Relaxed structures: I-43d Cu15Si4(100) on Fm-3m YN(100)

1 cell of Cu15Si4(100) on 8 of YN(100), with [001] along [001]; the film is strained by +1.9% and +1.9% in the plane and −2.1% along its normal. The learned potential PET-MAD placed the film on the substrate, for up to three pairs of terminations. DFT then relaxed up to 6 Å on each side of the interface, with the rest of the substrate held and the rest of the film rigid, and the same atoms of each slab alone.

The interface (75 Cu, 80 N, 20 Si and 80 Y atoms), relaxed in r2SCAN+rVV10:
255
Lattice="6.9108 6.9108 0 -6.9108 6.9108 0 0 0 48" pbc="T T F"
N -0.005 3.452 6.745
N 3.451 3.452 6.745
Y -1.728 5.181 6.708
Y 1.728 5.181 6.708
N -3.46 6.907 6.745
N -0.005 6.907 6.745
N 3.451 6.907 6.745
N 6.906 6.907 6.745
Y -5.183 8.636 6.708
Y -1.728 8.636 6.708
Y 1.728 8.636 6.708
Y 5.183 8.636 6.708
N -0.005 10.363 6.745
N 3.451 10.363 6.745
Y -1.728 12.092 6.708
Y 1.728 12.092 6.708
N 1.723 1.727 9.072
Y -3.452 3.456 9.089
Y 0.003 3.456 9.089
N -1.733 5.182 9.072
N 1.723 5.182 9.072
N 5.178 5.182 9.072
Y -6.907 6.911 9.089
Y -3.452 6.911 9.089
Y 0.003 6.911 9.089
Y 3.459 6.911 9.089
N -1.733 8.638 9.072
N 1.723 8.638 9.072
N 5.178 8.638 9.072
Y -3.452 10.367 9.089
Y 0.003 10.367 9.089
N 1.723 12.093 9.072
N 0 0 11.542
Y -1.728 1.728 11.542
Y 1.728 1.728 11.542
N -3.455 3.455 11.542
N 0 3.455 11.542
N 3.455 3.455 11.542
Y -5.183 5.183 11.542
Y -1.728 5.183 11.542
Y 1.728 5.183 11.542
Y 5.183 5.183 11.542
N -3.455 6.911 11.542
N 0 6.911 11.542
N 3.455 6.911 11.542
Y -1.728 8.639 11.542
Y 1.728 8.639 11.542
N 0 10.366 11.542
Y 0 0 13.985
N -1.728 1.728 13.985
N 1.728 1.728 13.985
Y -3.455 3.455 13.985
Y 0 3.455 13.985
Y 3.455 3.455 13.985
N -5.183 5.183 13.985
N -1.728 5.183 13.985
N 1.728 5.183 13.985
N 5.183 5.183 13.985
Y -3.455 6.911 13.985
Y 0 6.911 13.985
Y 3.455 6.911 13.985
N -1.728 8.639 13.985
N 1.728 8.639 13.985
Y 0 10.366 13.985
N 0 0 16.429
Y -1.728 1.728 16.429
Y 1.728 1.728 16.429
N -3.455 3.455 16.429
N 0 3.455 16.429
N 3.455 3.455 16.429
Y -5.183 5.183 16.429
Y -1.728 5.183 16.429
Y 1.728 5.183 16.429
Y 5.183 5.183 16.429
N -3.455 6.911 16.429
N 0 6.911 16.429
N 3.455 6.911 16.429
Y -1.728 8.639 16.429
Y 1.728 8.639 16.429
N 0 10.366 16.429
Y 0 0 18.872
N -1.728 1.728 18.872
N 1.728 1.728 18.872
Y -3.455 3.455 18.872
Y 0 3.455 18.872
Y 3.455 3.455 18.872
N -5.183 5.183 18.872
N -1.728 5.183 18.872
N 1.728 5.183 18.872
N 5.183 5.183 18.872
Y -3.455 6.911 18.872
Y 0 6.911 18.872
Y 3.455 6.911 18.872
N -1.728 8.639 18.872
N 1.728 8.639 18.872
Y 0 10.366 18.872
N 0 0 21.316
Y -1.728 1.728 21.316
Y 1.728 1.728 21.316
N -3.455 3.455 21.316
N 0 3.455 21.316
N 3.455 3.455 21.316
Y -5.183 5.183 21.316
Y -1.728 5.183 21.316
Y 1.728 5.183 21.316
Y 5.183 5.183 21.316
N -3.455 6.911 21.316
N 0 6.911 21.316
N 3.455 6.911 21.316
Y -1.728 8.639 21.316
Y 1.728 8.639 21.316
N 0 10.366 21.316
Y 0 0 23.759
N -1.728 1.728 23.759
N 1.728 1.728 23.759
Y -3.455 3.455 23.759
Y 0 3.455 23.759
Y 3.455 3.455 23.759
N -5.183 5.183 23.759
N -1.728 5.183 23.759
N 1.728 5.183 23.759
N 5.183 5.183 23.759
Y -3.455 6.911 23.759
Y 0 6.911 23.759
Y 3.455 6.911 23.759
N -1.728 8.639 23.759
N 1.728 8.639 23.759
Y 0 10.366 23.759
N -0.004 3.448 26.188
N 3.458 3.462 26.187
Y -1.726 5.151 26.183
Y 1.744 5.205 26.156
Y 5.195 5.202 26.22
N -3.44 6.894 26.191
N -0.016 6.927 26.19
N 3.466 6.92 26.223
N 6.9 6.901 26.224
Y -5.2 8.616 26.157
Y 5.171 8.62 26.221
Y -1.73 8.67 26.182
Y 1.748 8.658 26.212
Y 1.708 12.074 26.212
N -3.453 3.456 26.251
N -0.002 10.366 26.251
Y 0.081 3.391 28.547
Y 3.372 3.519 28.544
N 1.717 5.206 28.462
Y -3.487 6.896 28.507
Y 0.032 6.926 28.507
N -5.174 8.615 28.462
N -1.712 1.728 28.607
N -5.175 5.214 28.57
N -1.641 5.164 28.615
N 5.165 5.18 28.607
N 1.72 8.607 28.568
N -1.815 8.658 28.614
Y -0.013 0.011 28.721
Y 3.468 6.897 28.723
Y 3.445 10.325 28.739
Y 0.009 10.407 28.738
Si -1.279 5.116 30.406
Cu 1.497 5.269 30.426
Cu -4.953 8.548 30.425
Si -2.177 8.716 30.406
Cu -4.974 5.554 30.51
Cu 1.518 8.271 30.508
Cu -1.47 2.044 30.567
Cu -1.988 11.759 30.57
Cu -2.917 6.603 31.386
Cu -0.538 7.224 31.386
Cu 1.735 10.367 31.54
Cu -2.802 3.902 31.609
Cu -0.636 9.912 31.603
Cu 3.175 3.362 31.758
Cu 0.247 3.558 31.756
Cu 3.559 8.259 31.866
Cu -0.107 12.471 31.864
Si 0.137 1.063 31.967
Si 3.32 5.847 31.966
Cu 1.006 5.909 32.669
Cu -4.462 7.911 32.67
Si -4.354 5.316 32.856
Si 0.906 8.505 32.854
Cu -1.466 5.454 32.98
Cu -1.99 8.377 32.977
Cu -1.467 2.556 33.318
Cu -1.989 11.251 33.307
Cu 5.182 6.904 33.406
Cu 2.946 9.877 33.59
Cu 0.512 10.855 33.586
Cu -6.123 6.592 33.925
Cu 2.667 7.229 33.927
Cu 0.891 2.288 34.02
Cu 2.568 4.628 34.025
Si 0.066 4.511 34.428
Cu -3.147 6.703 34.408
Cu -0.306 7.123 34.409
Si -3.522 9.312 34.428
Cu -2.506 4.338 34.901
Cu -0.948 9.487 34.903
Si 4.142 8.628 35.236
Cu 1.485 8.959 35.213
Cu 1.97 11.774 35.214
Si -0.689 12.102 35.233
Cu -0.501 0.686 35.668
Cu 3.954 6.226 35.669
Cu 1.384 6.04 35.893
Cu -4.84 7.782 35.892
Cu 1.727 3.455 36.01
Cu -0.856 3.112 36.128
Cu -2.599 10.711 36.128
Cu -1.042 5.684 36.352
Cu -2.415 8.139 36.352
Si -3.425 5.779 36.737
Si -0.03 8.045 36.738
Cu 3.076 10.191 36.836
Cu 0.384 10.541 36.837
Cu -5.983 6.012 37.164
Cu 2.525 7.812 37.164
Cu 5.436 5.498 37.49
Cu 4.929 8.326 37.489
Si 0.649 1.76 37.581
Si 2.806 5.15 37.582
Cu 0.545 4.12 38.071
Cu -2.001 4.291 38.141
Cu -1.453 9.53 38.14
Cu -3.996 9.696 38.064
Cu -1.729 6.909 38.314
Cu 0.778 6.551 38.386
Cu -4.236 7.267 38.389
Cu -4.372 4.743 38.761
Cu 0.915 9.075 38.764
Cu 3.798 6.744 39.005
Cu 6.563 7.077 39.008
Si 3.366 9.229 39.121
Si 0.088 11.506 39.118
Cu -0.866 2.504 39.428
Cu 4.32 4.404 39.427
Si -0.672 5.172 39.988
Si -2.787 8.642 39.989
Cu 1.704 1.791 40.058
Cu 1.735 5.128 40.075
Cu -2.918 6.23 40.304
Cu -0.536 7.583 40.304
Cu -5.488 6.12 40.494
Cu 2.035 7.706 40.497
Cu -2.593 3.825 40.617
Cu -0.858 9.992 40.61
Cu 1.727 10.367 40.639
Cu 4.545 8.065 40.967
Cu -1.083 12.662 40.969
Si -0.06 1 41.332
Cu 0.396 3.419 41.266
Cu 3.052 3.489 41.259
Si 3.518 5.908 41.324

The strained slab of I-43d Cu15Si4(100) alone (75 Cu and 20 Si atoms), relaxed in r2SCAN+rVV10:
95
Lattice="6.9108 6.9108 0 -6.9108 6.9108 0 0 0 24" pbc="T T F"
Cu -0.632 2.779 6.566
Cu 4.086 4.129 6.566
Cu 1.769 2.134 6.704
Cu 1.685 4.773 6.704
Si -0.736 5.136 6.729
Si -2.72 8.683 6.729
Cu -2.832 6.309 7.078
Cu -0.623 7.511 7.079
Cu -2.623 3.777 7.51
Cu -5.642 5.949 7.472
Cu 2.185 7.869 7.471
Cu -0.831 10.043 7.509
Cu 1.728 10.365 7.461
Cu 4.577 8.129 7.673
Cu -1.124 12.601 7.672
Si 0.042 1.045 8.013
Si 3.412 5.862 8.013
Cu 3.012 3.175 8.454
Cu 0.44 3.733 8.454
Cu 0.802 6.158 8.565
Cu -4.258 7.66 8.565
Si -4.027 5.128 8.931
Si 0.572 8.692 8.931
Cu -1.538 5.506 9.031
Cu -1.918 8.316 9.032
Cu 3.043 9.588 9.333
Cu 0.411 11.142 9.333
Cu -1.335 2.52 9.637
Cu -2.121 11.298 9.636
Cu 5.183 6.909 9.742
Cu -6.043 6.59 9.93
Cu 2.588 7.23 9.929
Cu 1.058 2.135 10.105
Cu 2.397 4.774 10.106
Si 0.018 4.591 10.591
Cu -3.127 6.669 10.581
Cu -0.328 7.152 10.581
Si -3.474 9.229 10.591
Cu -2.598 4.254 10.923
Cu -0.857 9.566 10.925
Cu 1.538 9.036 11.236
Cu 1.917 11.694 11.236
Si 4.054 8.624 11.322
Si -0.599 12.106 11.322
Cu -0.501 0.684 11.765
Cu 3.954 6.225 11.766
Cu 1.384 6.039 11.99
Cu -4.84 7.781 11.989
Cu 1.727 3.454 12.107
Cu -0.856 3.111 12.225
Cu -2.599 10.71 12.225
Cu -1.042 5.683 12.449
Cu -2.415 8.137 12.45
Si -3.425 5.778 12.834
Si -0.03 8.044 12.835
Cu 3.076 10.19 12.933
Cu 0.383 10.54 12.934
Cu -5.983 6.011 13.261
Cu 2.525 7.811 13.262
Cu 5.435 5.497 13.587
Cu 4.929 8.325 13.586
Si 0.648 1.759 13.678
Si 2.806 5.149 13.68
Cu 0.545 4.119 14.168
Cu -2.001 4.29 14.238
Cu -1.453 9.529 14.238
Cu -3.996 9.694 14.161
Cu -1.729 6.908 14.411
Cu 0.778 6.55 14.483
Cu -4.236 7.266 14.486
Cu -4.372 4.742 14.858
Cu 0.914 9.074 14.861
Cu 3.798 6.743 15.102
Cu 6.562 7.076 15.106
Si 3.366 9.228 15.218
Si 0.088 11.505 15.215
Cu -0.867 2.503 15.525
Cu 4.32 4.403 15.524
Si -0.672 5.171 16.086
Si -2.787 8.641 16.086
Cu 1.704 1.79 16.155
Cu 1.735 5.127 16.172
Cu -2.918 6.229 16.401
Cu -0.536 7.582 16.401
Cu -5.488 6.119 16.591
Cu 2.035 7.705 16.594
Cu -2.593 3.823 16.714
Cu -0.858 9.991 16.707
Cu 1.727 10.366 16.736
Cu 4.545 8.064 17.064
Cu -1.084 12.661 17.066
Si -0.061 0.998 17.43
Cu 0.395 3.418 17.363
Cu 3.052 3.488 17.356
Si 3.517 5.906 17.421

The interface (75 Cu, 80 N, 20 Si and 80 Y atoms), relaxed in r2SCAN+rVV10:
255
Lattice="6.9108 6.9108 0 -6.9108 6.9108 0 0 0 48" pbc="T T F"
N -0.005 3.452 6.71
N 3.451 3.452 6.71
Y -1.728 5.181 6.672
Y 1.728 5.181 6.672
N -3.46 6.907 6.71
N -0.005 6.907 6.71
N 3.451 6.907 6.71
N 6.906 6.907 6.71
Y -5.183 8.636 6.672
Y -1.728 8.636 6.672
Y 1.728 8.636 6.672
Y 5.183 8.636 6.672
N -0.005 10.363 6.71
N 3.451 10.363 6.71
Y -1.728 12.092 6.672
Y 1.728 12.092 6.672
N 1.723 1.727 9.036
N -1.733 5.182 9.036
N 1.723 5.182 9.036
N 5.178 5.182 9.036
N -1.733 8.638 9.036
N 1.723 8.638 9.036
N 5.178 8.638 9.036
N 1.723 12.093 9.036
Y -3.452 3.456 9.054
Y 0.003 3.456 9.054
Y -6.907 6.911 9.054
Y -3.452 6.911 9.054
Y 0.003 6.911 9.054
Y 3.459 6.911 9.054
Y -3.452 10.367 9.054
Y 0.003 10.367 9.054
N 0 0 11.507
Y -1.728 1.728 11.507
Y 1.728 1.728 11.507
N -3.455 3.455 11.507
N 0 3.455 11.507
N 3.455 3.455 11.507
Y -5.183 5.183 11.507
Y -1.728 5.183 11.507
Y 1.728 5.183 11.507
Y 5.183 5.183 11.507
N -3.455 6.911 11.507
N 0 6.911 11.507
N 3.455 6.911 11.507
Y -1.728 8.639 11.507
Y 1.728 8.639 11.507
N 0 10.366 11.507
Y 0 0 13.95
N -1.728 1.728 13.95
N 1.728 1.728 13.95
Y -3.455 3.455 13.95
Y 0 3.455 13.95
Y 3.455 3.455 13.95
N -5.183 5.183 13.95
N -1.728 5.183 13.95
N 1.728 5.183 13.95
N 5.183 5.183 13.95
Y -3.455 6.911 13.95
Y 0 6.911 13.95
Y 3.455 6.911 13.95
N -1.728 8.639 13.95
N 1.728 8.639 13.95
Y 0 10.366 13.95
N 0 0 16.393
Y -1.728 1.728 16.393
Y 1.728 1.728 16.393
N -3.455 3.455 16.393
N 0 3.455 16.393
N 3.455 3.455 16.393
Y -5.183 5.183 16.393
Y -1.728 5.183 16.393
Y 1.728 5.183 16.393
Y 5.183 5.183 16.393
N -3.455 6.911 16.393
N 0 6.911 16.393
N 3.455 6.911 16.393
Y -1.728 8.639 16.393
Y 1.728 8.639 16.393
N 0 10.366 16.393
Y 0 0 18.837
N -1.728 1.728 18.837
N 1.728 1.728 18.837
Y -3.455 3.455 18.837
Y 0 3.455 18.837
Y 3.455 3.455 18.837
N -5.183 5.183 18.837
N -1.728 5.183 18.837
N 1.728 5.183 18.837
N 5.183 5.183 18.837
Y -3.455 6.911 18.837
Y 0 6.911 18.837
Y 3.455 6.911 18.837
N -1.728 8.639 18.837
N 1.728 8.639 18.837
Y 0 10.366 18.837
N 0 0 21.28
Y -1.728 1.728 21.28
Y 1.728 1.728 21.28
N -3.455 3.455 21.28
N 0 3.455 21.28
N 3.455 3.455 21.28
Y -5.183 5.183 21.28
Y -1.728 5.183 21.28
Y 1.728 5.183 21.28
Y 5.183 5.183 21.28
N -3.455 6.911 21.28
N 0 6.911 21.28
N 3.455 6.911 21.28
Y -1.728 8.639 21.28
Y 1.728 8.639 21.28
N 0 10.366 21.28
Y 0 0 23.724
N -1.728 1.728 23.724
N 1.728 1.728 23.724
Y -3.455 3.455 23.724
Y 0 3.455 23.724
Y 3.455 3.455 23.724
N -5.183 5.183 23.724
N -1.728 5.183 23.724
N 1.728 5.183 23.724
N 5.183 5.183 23.724
Y -3.455 6.911 23.724
Y 0 6.911 23.724
Y 3.455 6.911 23.724
N -1.728 8.639 23.724
N 1.728 8.639 23.724
Y 0 10.366 23.724
Y -1.738 5.161 26.118
N -3.456 6.904 26.139
Y -5.184 8.607 26.143
Y -1.705 8.66 26.122
N 0.012 3.436 26.152
N 3.44 3.474 26.157
Y 1.722 5.214 26.153
Y 5.196 5.2 26.18
N 0.007 6.921 26.159
N 3.45 6.907 26.221
Y 5.156 8.615 26.176
Y 1.738 8.652 26.19
N 0.008 10.376 26.192
N 3.443 10.355 26.186
Y 1.715 12.072 26.179
N -0.001 13.818 26.216
N -1.718 5.157 28.412
N -1.738 8.665 28.424
N -1.734 1.741 28.534
Y -0.053 3.424 28.47
Y -3.364 6.847 28.479
Y -0.071 6.978 28.541
Y -3.436 10.376 28.473
N -5.161 5.188 28.559
N 1.632 5.194 28.584
N -5.106 8.608 28.557
N 1.719 8.644 28.584
N -1.741 12.071 28.56
Y 3.462 6.947 28.724
Y 0.009 10.359 28.69
Y 3.432 10.383 28.676
Y -0.008 13.773 28.685
Si -4.753 8.495 30.347
Cu -1.554 5.101 30.372
Si 1.264 5.178 30.37
Cu -2.005 8.729 30.378
Cu -1.568 2.052 30.476
Cu -4.874 5.586 30.527
Cu -1.939 11.727 30.512
Cu 1.553 8.398 30.559
Cu 0.527 3.07 31.325
Cu 2.906 3.706 31.307
Cu -6.35 7.343 31.536
Cu 5.017 6.917 31.625
Cu 2.698 6.448 31.651
Cu -0.145 6.749 31.663
Cu -3.043 6.966 31.757
Cu 0.186 11.64 31.761
Si -3.318 4.455 31.913
Si -0.173 9.253 31.882
Cu 3.423 8.824 32.039
Cu -0.991 4.436 32.579
Cu -2.473 9.4 32.626
Si -0.944 1.825 32.785
Si 4.28 5.034 32.841
Cu 1.472 4.803 32.942
Cu -4.929 8.863 32.915
Cu -4.907 6.017 33.198
Cu 1.404 7.85 33.291
Cu 1.789 10.358 33.298
Cu -0.511 13.227 33.465
Cu -0.743 10.628 33.828
Cu -2.604 3.142 33.913
Cu -0.959 8.003 33.875
Cu -2.584 5.66 33.966
Cu 0.28 3.169 34.325
Si -0.047 5.832 34.313
Si -3.385 7.899 34.313
Cu 3.114 3.652 34.383
Cu 2.68 6.152 34.6
Cu -6.002 7.719 34.799
Cu 5.317 8.124 35.014
Cu 4.981 5.424 35.125
Si 2.851 8.553 35.065
Si 0.719 12.029 35.122
Cu 0.598 9.617 35.524
Cu -4.011 4.03 35.634
Cu -1.363 4.26 35.77
Cu -2.05 9.429 35.771
Cu -1.706 6.844 35.888
Cu -4.29 6.501 36.006
Cu 0.878 7.19 36.006
Cu 1.062 4.617 36.231
Cu -4.476 9.073 36.23
Si 0.059 2.272 36.614
Si 3.478 4.495 36.646
Cu 6.563 6.672 36.703
Cu 3.873 7.03 36.724
Cu -2.521 2.519 37.05
Cu -0.913 11.21 37.033
Si -0.586 8.532 37.394
Cu 1.994 8.924 37.36
Cu 1.499 11.724 37.4
Si -2.771 5.175 37.467
Cu -3.013 7.605 37.807
Cu 2.048 6.001 38.014
Cu -0.491 6.184 37.95
Cu -5.483 7.71 38.056
Cu 1.854 3.412 38.228
Cu -0.728 3.769 38.257
Cu -2.53 9.949 38.415
Cu -0.948 1.243 38.591
Cu 4.4 5.569 38.663
Cu 0.272 10.126 38.904
Cu 3.106 10.504 38.9
Si 3.529 8.017 39.009
Si -0.082 12.642 38.978
Cu -4.209 5.97 39.323
Cu 1.002 7.812 39.324
Cu -1.448 8.006 39.565
Si 0.762 5.106 39.873
Si -4.079 8.533 39.904
Cu -1.625 5.195 40.002
Cu 0.54 2.688 40.146
Cu 2.968 4.027 40.32
Cu -2.026 2.634 40.359
Cu 2.678 6.447 40.519
Cu 5.208 6.949 40.524
Cu -6.04 7.197 40.5
Cu -1.374 11.299 40.517
Cu 1.154 11.47 40.768
Cu 2.351 9.199 40.889
Si -3.463 4.428 41.206
Cu -2.942 6.823 41.225
Cu -0.173 6.875 41.235
Si -0.019 9.334 41.19
Cu -2.372 9.262 41.364

The strained slab of I-43d Cu15Si4(100) alone (75 Cu and 20 Si atoms), relaxed in r2SCAN+rVV10:
95
Lattice="6.9108 6.9108 0 -6.9108 6.9108 0 0 0 24" pbc="T T F"
Cu -4.117 6.169 6.521
Cu -1.69 5.543 6.641
Cu -1.767 8.445 6.643
Si 0.709 5.079 6.66
Si -4.212 8.514 6.657
Cu 2.836 3.97 6.97
Cu 0.576 2.775 7.077
Cu -2.071 2.527 7.375
Cu 5.119 6.834 7.351
Cu -6.136 7.161 7.375
Cu -1.306 11.166 7.354
Cu 2.474 6.519 7.519
Cu 1.102 11.501 7.56
Cu 2.446 9.114 7.709
Si -3.403 4.448 7.945
Cu -0.091 6.91 7.855
Si 0.059 9.283 7.963
Cu -2.819 7.086 8.3
Cu -0.81 4.327 8.551
Cu -2.718 9.55 8.566
Si 4.032 5.162 8.832
Si -0.593 1.558 8.858
Cu 1.901 1.914 8.953
Cu 1.56 4.715 8.967
Cu 3.885 7.605 9.237
Cu -0.427 12.923 9.187
Cu -4.807 6.027 9.416
Cu 1.363 7.804 9.586
Cu 1.748 10.393 9.676
Cu -2.566 3.065 9.836
Cu -0.86 10.577 9.847
Cu -1.036 8.062 9.923
Cu -2.5 5.511 10.078
Si -0.036 5.766 10.393
Cu 0.309 3.13 10.47
Cu 3.108 3.63 10.523
Si -3.407 7.944 10.46
Cu 2.613 6.038 10.831
Cu -6.076 7.623 10.827
Cu 5.015 5.504 11.129
Cu 5.364 8.171 11.149
Si 2.882 8.572 11.231
Si 0.636 12.026 11.2
Cu -3.947 4.02 11.74
Cu 0.517 9.611 11.652
Cu -1.373 4.241 11.873
Cu -2.06 9.41 11.874
Cu -1.716 6.825 11.991
Cu -4.3 6.482 12.11
Cu 0.868 7.17 12.11
Cu 1.052 4.598 12.334
Cu -4.486 9.054 12.333
Si 0.049 2.252 12.717
Si 3.468 4.476 12.749
Cu 6.552 6.653 12.806
Cu 3.863 7.011 12.828
Cu -0.923 11.191 13.137
Cu 4.38 9.411 13.153
Si -0.596 8.513 13.497
Cu 1.984 8.905 13.463
Cu 1.489 11.705 13.503
Si -2.781 5.155 13.57
Cu -3.023 7.585 13.91
Cu 2.038 5.981 14.118
Cu -0.502 6.165 14.053
Cu -5.493 7.691 14.159
Cu 1.844 3.393 14.331
Cu -0.739 3.749 14.36
Cu -2.54 9.93 14.519
Cu -0.958 1.223 14.694
Cu 4.389 5.55 14.767
Cu 0.262 10.107 15.007
Cu 3.095 10.485 15.003
Si 3.519 7.997 15.112
Si -0.092 12.622 15.081
Cu -4.22 5.95 15.426
Cu 0.992 7.793 15.427
Cu -1.458 7.987 15.668
Si 0.751 5.087 15.976
Si -4.09 8.514 16.007
Cu -1.635 5.176 16.105
Cu 0.53 2.668 16.249
Cu 2.957 4.008 16.424
Cu -2.037 2.615 16.462
Cu 2.667 6.428 16.622
Cu 5.198 6.93 16.627
Cu -6.05 7.178 16.603
Cu -1.385 11.28 16.62
Cu 1.144 11.451 16.871
Cu 2.34 9.18 16.993
Si -3.474 4.409 17.309
Cu -2.952 6.803 17.328
Cu -0.184 6.856 17.338
Si -0.03 9.315 17.293
Cu -2.383 9.243 17.468
